Relaxed structures: SrZrAs2O8

In SrZrAs2O8, every As atom was replaced by P or Bi. Each began in the structure of SrZrAs2O8, and the atoms and the lattice relaxed within its symmetry.

SrZrAs2O8 (C2/m), relaxed in BLYP (VASP):
{"group": "C2/m", "cell": {"a": 8.845, "b": 5.718, "c": 7.758, "beta": 90.67}, "sites": [["As", "4i", 0.1432, 0.5, 0.2712], ["O", "4i", 0.2163, 0.5, 0.0713], ["O", "4i", 0.2265, 0, 0.562], ["O", "8j", 0.031, 0.2505, 0.2968], ["Sr", "2a", 0, 0, 0], ["Zr", "2c", 0, 0, 0.5]]}

SrZrAs2O8 (C2/m), relaxed in r2SCAN+D3(BJ)-ATM (our DFT code):
{"group": "C2/m", "cell": {"a": 8.371, "b": 5.599, "c": 7.568, "beta": 92.52}, "sites": [["As", "4i", 0.1304, 0.5, 0.2705], ["O", "4i", 0.2045, 0.5, 0.0721], ["O", "4i", 0.2406, 0, 0.5528], ["O", "8j", 0.0162, 0.2507, 0.2929], ["Sr", "2a", 0, 0, 0], ["Zr", "2c", 0, 0, 0.5]]}

SrZrAs2O8 (C2/m), relaxed in PBE0+SOC (our DFT code):
{"group": "C2/m", "cell": {"a": 8.57, "b": 5.596, "c": 7.623, "beta": 91.26}, "sites": [["As", "4i", 0.1391, 0.5, 0.2723], ["O", "4i", 0.2127, 0.5, 0.0749], ["O", "4i", 0.2317, 0, 0.5596], ["O", "8j", 0.027, 0.2518, 0.2966], ["Sr", "2a", 0, 0, 0], ["Zr", "2c", 0, 0, 0.5]]}

SrZrP2O8 (C2/m), relaxed in r2SCAN+D3(BJ)-ATM (our DFT code):
{"group": "C2/m", "cell": {"a": 8.264, "b": 5.332, "c": 7.523, "beta": 92.57}, "sites": [["O", "4i", 0.2012, 0.5, 0.0879], ["O", "4i", 0.239, 0, 0.5746], ["O", "8j", 0.0274, 0.2631, 0.2946], ["P", "4i", 0.1339, 0.5, 0.2702], ["Sr", "2a", 0, 0, 0], ["Zr", "2c", 0, 0, 0.5]]}

SrZrP2O8 (C2/m), relaxed in TM (VASP):
{"group": "C2/m", "cell": {"a": 8.2, "b": 5.346, "c": 7.543, "beta": 93.26}, "sites": [["O", "4i", 0.1976, 0.5, 0.0881], ["O", "4i", 0.2436, 0, 0.5705], ["O", "8j", 0.0209, 0.2624, 0.2931], ["P", "4i", 0.1292, 0.5, 0.2703], ["Sr", "2a", 0, 0, 0], ["Zr", "2c", 0, 0, 0.5]]}

SrZrP2O8 (C2/m), relaxed in HSE06 (our DFT code):
{"group": "C2/m", "cell": {"a": 8.411, "b": 5.33, "c": 7.578, "beta": 91.56}, "sites": [["O", "4i", 0.2059, 0.5, 0.0886], ["O", "4i", 0.2311, 0, 0.5808], ["O", "8j", 0.0368, 0.2634, 0.2982], ["P", "4i", 0.1411, 0.5, 0.2711], ["Sr", "2a", 0, 0, 0], ["Zr", "2c", 0, 0, 0.5]]}

SrZrP2O8 (C2/m), relaxed in PBE0+SOC (our DFT code):
{"group": "C2/m", "cell": {"a": 8.405, "b": 5.33, "c": 7.576, "beta": 91.58}, "sites": [["O", "4i", 0.2059, 0.5, 0.0887], ["O", "4i", 0.2314, 0, 0.5805], ["O", "8j", 0.0365, 0.2634, 0.2981], ["P", "4i", 0.1409, 0.5, 0.2711], ["Sr", "2a", 0, 0, 0], ["Zr", "2c", 0, 0, 0.5]]}

SrZrBi2O8 (started in C2/m), relaxed in PBEsol (our DFT code) (doubtful: it relaxed to a cell whose proportions differ from the given one's by over 8%):
{"group": "Cmmm", "cell": {"a": 6.957, "b": 7.322, "c": 6.8}, "sites": [["Bi", "4l", 0, 0.5, 0.254], ["O", "4i", 0, 0.3241, 0], ["O", "4j", 0, 0.3021, 0.5], ["O", "8o", 0.2044, 0, 0.2833], ["Sr", "2a", 0, 0, 0], ["Zr", "2d", 0, 0, 0.5]]}

SrZrBi2O8 (started in C2/m), relaxed in BLYP (VASP):
{"group": "Cmmm", "cell": {"a": 7.116, "b": 7.52, "c": 6.989}, "sites": [["Bi", "4l", 0, 0.5, 0.2543], ["O", "4i", 0, 0.3245, 0], ["O", "4j", 0, 0.301, 0.5], ["O", "8o", 0.2024, 0, 0.2843], ["Sr", "2a", 0, 0, 0], ["Zr", "2d", 0, 0, 0.5]]}

SrZrBi2O8 (started in C2/m), relaxed in r2SCAN+D3(BJ)-ATM (our DFT code):
{"group": "Cmmm", "cell": {"a": 6.946, "b": 7.311, "c": 6.799}, "sites": [["Bi", "4l", 0, 0.5, 0.2538], ["O", "4i", 0, 0.3252, 0], ["O", "4j", 0, 0.303, 0.5], ["O", "8o", 0.2061, 0, 0.2832], ["Sr", "2a", 0, 0, 0], ["Zr", "2d", 0, 0, 0.5]]}

SrZrBi2O8 (started in C2/m), relaxed in HSE06 (our DFT code):
{"group": "Cmmm", "cell": {"a": 6.928, "b": 7.313, "c": 6.759}, "sites": [["Bi", "4l", 0, 0.5, 0.2539], ["O", "4i", 0, 0.3268, 0], ["O", "4j", 0, 0.3045, 0.5], ["O", "8o", 0.2074, 0, 0.2835], ["Sr", "2a", 0, 0, 0], ["Zr", "2d", 0, 0, 0.5]]}

SrZrBi2O8 (C2/m), relaxed in PBE0+SOC (our DFT code):
{"group": "C2/m", "cell": {"a": 7.31, "b": 6.923, "c": 6.759, "beta": 90.01}, "sites": [["Bi", "4i", 0, 0.5, 0.2538], ["O", "4i", 0.1732, 0.5, 0], ["O", "4i", 0.1957, 0.5, 0.5], ["O", "8j", 0, 0.2075, 0.7165], ["Sr", "2a", 0, 0, 0], ["Zr", "2c", 0, 0, 0.5]]}

SrZrP2O8 (C2/m), held on the lattice of SrZrAs2O8, relaxed in r2SCAN (our DFT code):
{"group": "C2/m", "cell": {"a": 8.452, "b": 5.604, "c": 7.6, "beta": 92.17}, "sites": [["O", "4i", 0.203, 0.5, 0.094], ["O", "4i", 0.2319, 0, 0.5769], ["O", "8j", 0.0361, 0.2689, 0.3031], ["P", "4i", 0.1373, 0.5, 0.2758], ["Sr", "2a", 0, 0, 0], ["Zr", "2c", 0, 0, 0.5]]}

SrZrP2O8 (C2/m), held on the lattice of SrZrAs2O8, relaxed in PBEsol (our DFT code):
{"group": "C2/m", "cell": {"a": 8.485, "b": 5.604, "c": 7.557, "beta": 91.7}, "sites": [["O", "4i", 0.2064, 0.5, 0.0908], ["O", "4i", 0.2295, 0, 0.5774], ["O", "8j", 0.0382, 0.2677, 0.3027], ["P", "4i", 0.1398, 0.5, 0.2746], ["Sr", "2a", 0, 0, 0], ["Zr", "2c", 0, 0, 0.5]]}

SrZrP2O8 (C2/m), held on the lattice of SrZrAs2O8, relaxed in r2SCAN+D3(BJ)-ATM (our DFT code):
{"group": "C2/m", "cell": {"a": 8.37, "b": 5.599, "c": 7.568, "beta": 92.51}, "sites": [["O", "4i", 0.2016, 0.5, 0.0938], ["O", "4i", 0.235, 0, 0.5742], ["O", "8j", 0.0324, 0.2686, 0.3016], ["P", "4i", 0.1344, 0.5, 0.2755], ["Sr", "2a", 0, 0, 0], ["Zr", "2c", 0, 0, 0.5]]}

SrZrP2O8 (C2/m), held on the lattice of SrZrAs2O8, relaxed in TM (VASP):
{"group": "C2/m", "cell": {"a": 8.245, "b": 5.632, "c": 7.602, "beta": 93.49}, "sites": [["O", "4i", 0.1972, 0.5, 0.0958], ["O", "4i", 0.2417, 0, 0.5679], ["O", "8j", 0.0238, 0.2677, 0.2999], ["P", "4i", 0.1276, 0.5, 0.2763], ["Sr", "2a", 0, 0, 0], ["Zr", "2c", 0, 0, 0.5]]}

SrZrP2O8 (C2/m), held on the lattice of SrZrAs2O8, relaxed in HSE06 (our DFT code):
{"group": "C2/m", "cell": {"a": 8.579, "b": 5.596, "c": 7.626, "beta": 91.2}, "sites": [["O", "4i", 0.2069, 0.5, 0.094], ["O", "4i", 0.225, 0, 0.5825], ["O", "8j", 0.0441, 0.2694, 0.3065], ["P", "4i", 0.1436, 0.5, 0.2766], ["Sr", "2a", 0, 0, 0], ["Zr", "2c", 0, 0, 0.5]]}

SrZrP2O8 (C2/m), held on the lattice of SrZrAs2O8, relaxed in PBE0+SOC (our DFT code):
{"group": "C2/m", "cell": {"a": 8.571, "b": 5.596, "c": 7.624, "beta": 91.24}, "sites": [["O", "4i", 0.2069, 0.5, 0.0942], ["O", "4i", 0.2254, 0, 0.5821], ["O", "8j", 0.0437, 0.2694, 0.3064], ["P", "4i", 0.1433, 0.5, 0.2766], ["Sr", "2a", 0, 0, 0], ["Zr", "2c", 0, 0, 0.5]]}
